Relaxed structures: Fm-3m ZrB12(100) on P4/mmm FePt(001)

1 cell of ZrB12(100) on 4 of FePt(001), with [01-1] along [100]; the film is strained by +4.4% and +4.4% in the plane and −1.7% along its normal. The learned potential PET-MAD placed the film on the substrate, for up to three pairs of terminations. DFT then relaxed up to 6 Å on each side of the interface, with the rest of the substrate held and the rest of the film rigid, and the same atoms of each slab alone.

The interface (36 B, 16 Fe, 16 Pt and 3 Zr atoms), relaxed in r2SCAN+rVV10:
71
Lattice="5.4544 0 0 0 5.4544 0 0 0 38.4" pbc="T T F"
Pt 1.364 1.364 7.184
Pt 4.091 1.364 7.184
Pt 1.364 4.091 7.184
Pt 4.091 4.091 7.184
Fe 0 0 9.039
Fe 2.727 0 9.039
Fe 0 2.727 9.039
Fe 2.727 2.727 9.039
Pt 1.364 1.364 10.893
Pt 4.091 1.364 10.893
Pt 1.364 4.091 10.893
Pt 4.091 4.091 10.893
Fe 0 0 12.748
Fe 2.727 0 12.748
Fe 0 2.727 12.748
Fe 2.727 2.727 12.748
Pt 1.364 1.364 14.603
Pt 4.091 1.364 14.603
Pt 1.364 4.091 14.603
Pt 4.091 4.091 14.603
Fe 2.746 2.709 16.434
Fe 2.741 0.014 16.461
Fe 5.445 0.009 16.467
Fe 5.441 2.713 16.461
Pt 1.381 4.074 18.25
Pt 1.381 1.384 18.313
Pt 4.071 4.073 18.313
Pt 4.087 1.367 18.428
Fe 0.089 5.366 19.963
Fe 0.049 2.842 20.203
Fe 2.68 2.774 20.216
Fe 2.613 5.405 20.204
B 1.396 1.912 21.697
B 3.544 4.058 21.697
B 1.251 0.17 21.79
B 5.285 4.203 21.79
Zr 4.371 1.085 22.054
B 2.529 2.926 22.711
B 0.603 2.965 22.875
B 2.49 4.853 22.873
B 0.7 4.755 23.163
B 3.336 0.28 24.146
B 3.342 2.113 24.058
B 5.177 2.12 24.149
B 5.214 0.24 24.284
B 0.669 1.279 25.417
B 2.412 1.264 25.372
B 4.183 3.046 25.371
B 4.17 4.789 25.418
Zr 1.501 3.956 25.539
B 5.151 0.305 26.647
B 3.313 2.141 26.648
B 5.151 2.143 26.641
B 3.318 0.306 26.653
B 0.596 3.041 27.845
B 2.433 3.022 27.843
B 0.582 4.874 27.837
B 2.42 4.862 27.856
Zr 4.238 1.228 28.82
B 1.463 0.351 29.095
B 1.535 2.093 29.093
B 3.366 3.914 29.093
B 5.108 3.984 29.095
B 0.448 2.891 30.265
B 2.563 5.008 30.254
B 2.189 3.268 30.514
B 0.824 4.632 30.517
B 3.631 0.624 31.2
B 4.837 1.824 31.204
B 5.242 0.206 31.264
B 3.219 2.238 31.262

The strained slab of Fm-3m ZrB12(100) alone (36 B and 3 Zr atoms), relaxed in r2SCAN+rVV10:
39
Lattice="5.4544 0 0 0 5.4544 0 0 0 23.04" pbc="T T F"
B 1.284 0.029 6.732
B 5.421 4.167 6.731
B 1.518 1.713 6.966
B 3.738 3.931 6.969
Zr 4.434 1.022 7.081
B 2.665 2.784 7.744
B 0.661 2.909 7.874
B 2.543 4.791 7.874
B 0.771 4.679 8.178
B 3.424 0.193 9.142
B 3.425 2.028 9.111
B 5.261 2.03 9.146
B 5.27 0.182 9.254
B 0.746 1.187 10.425
B 2.485 1.161 10.389
B 4.283 2.971 10.388
B 4.257 4.71 10.425
Zr 1.625 3.818 10.518
B 3.403 0.219 11.666
B 5.235 0.217 11.66
B 3.398 2.053 11.661
B 5.236 2.055 11.654
B 0.667 4.787 12.85
B 2.517 2.935 12.856
B 0.68 2.953 12.858
B 2.504 4.775 12.87
Zr 4.323 1.14 13.833
B 1.548 0.264 14.108
B 1.619 2.005 14.106
B 3.45 3.826 14.106
B 5.193 3.897 14.108
B 0.533 2.803 15.278
B 2.647 4.921 15.267
B 2.274 3.181 15.527
B 0.909 4.545 15.53
B 3.715 0.536 16.213
B 4.921 1.737 16.217
B 5.327 0.118 16.277
B 3.303 2.15 16.276

The interface (36 B, 16 Fe, 16 Pt and 3 Zr atoms), relaxed in r2SCAN+rVV10:
71
Lattice="5.4544 0 0 0 5.4544 0 0 0 38.4" pbc="T T F"
Pt 1.364 1.364 7.27
Pt 4.091 1.364 7.27
Pt 1.364 4.091 7.27
Pt 4.091 4.091 7.27
Fe 0 0 9.125
Fe 2.727 0 9.125
Fe 0 2.727 9.125
Fe 2.727 2.727 9.125
Pt 1.364 1.364 10.979
Pt 4.091 1.364 10.979
Pt 1.364 4.091 10.979
Pt 4.091 4.091 10.979
Fe 0 0 12.834
Fe 2.727 0 12.834
Fe 0 2.727 12.834
Fe 2.727 2.727 12.834
Pt 1.364 1.364 14.688
Pt 4.091 1.364 14.688
Pt 1.364 4.091 14.688
Pt 4.091 4.091 14.688
Fe 0.001 0.002 16.54
Fe 2.75 0.002 16.504
Fe 2.719 2.725 16.546
Fe 5.436 2.724 16.565
Pt 1.388 1.325 18.382
Pt 4.055 1.339 18.421
Pt 1.387 4.127 18.38
Pt 4.054 4.117 18.425
Fe 0.091 2.727 19.949
Fe 2.776 2.726 20.31
Fe 5.304 0.005 20.351
Fe 2.413 5.444 20.594
B 1.074 1.592 21.407
B 1.068 3.853 21.406
B 4.77 1.831 21.61
B 4.762 3.619 21.603
B 2.008 0.903 22.643
B 3.836 0.902 22.644
B 2.004 4.541 22.643
B 3.829 4.549 22.636
Zr 0.267 2.736 23.827
B 2.905 1.856 23.878
B 2.904 3.593 23.877
B 1.067 5.445 23.892
B 4.785 5.443 23.894
B 2.002 0.916 25.118
B 3.841 0.917 25.099
B 2.003 4.53 25.124
B 3.84 4.525 25.103
B 1.112 1.806 26.261
B 4.733 1.804 26.256
B 1.11 3.643 26.266
B 4.729 3.635 26.259
B 0.189 0.859 27.494
B 2.059 2.719 27.493
B 3.788 2.719 27.497
B 0.186 4.587 27.494
Zr 2.924 0.013 27.652
B 1.121 1.797 28.717
B 4.724 1.799 28.726
B 4.724 3.649 28.723
B 1.122 3.653 28.715
B 1.982 0.936 29.984
B 3.87 0.944 30
B 1.986 4.515 29.977
B 3.866 4.507 29.991
Zr 0.204 2.729 30.798
B 2.911 1.94 31.018
B 2.911 3.532 31.035
B 1.002 5.446 31.033
B 4.864 5.445 31.023

The strained slab of Fm-3m ZrB12(100) alone (36 B and 3 Zr atoms), relaxed in r2SCAN+rVV10:
39
Lattice="5.4544 0 0 0 5.4544 0 0 0 22.4" pbc="T T F"
B 1.314 1.79 6.557
B 5.17 2.186 6.557
B 0.918 3.389 6.554
B 4.773 3.786 6.558
B 2.352 0.751 7.297
B 3.734 4.823 7.298
B 4.099 1.116 7.511
B 1.988 4.46 7.508
B 4.896 0.042 8.695
B 1.192 0.075 8.696
B 3.025 1.913 8.695
B 3.056 3.662 8.695
Zr 0.317 2.785 8.993
B 2.105 0.999 9.927
B 3.982 4.574 9.925
B 3.942 0.957 9.958
B 2.146 4.618 9.965
B 1.235 1.871 11.118
B 4.855 1.869 11.113
B 1.233 3.708 11.123
B 4.851 3.7 11.116
B 0.311 0.925 12.351
B 2.182 2.785 12.35
B 3.91 2.784 12.354
B 0.308 4.652 12.351
Zr 3.047 0.079 12.51
B 1.244 1.863 13.575
B 4.846 1.864 13.583
B 1.244 3.718 13.572
B 4.847 3.714 13.581
B 2.104 1.001 14.842
B 2.109 4.58 14.834
B 3.988 4.572 14.848
B 3.992 1.009 14.857
Zr 0.327 2.794 15.655
B 1.125 0.057 15.89
B 4.986 0.056 15.88
B 3.033 2.005 15.875
B 3.033 3.597 15.892
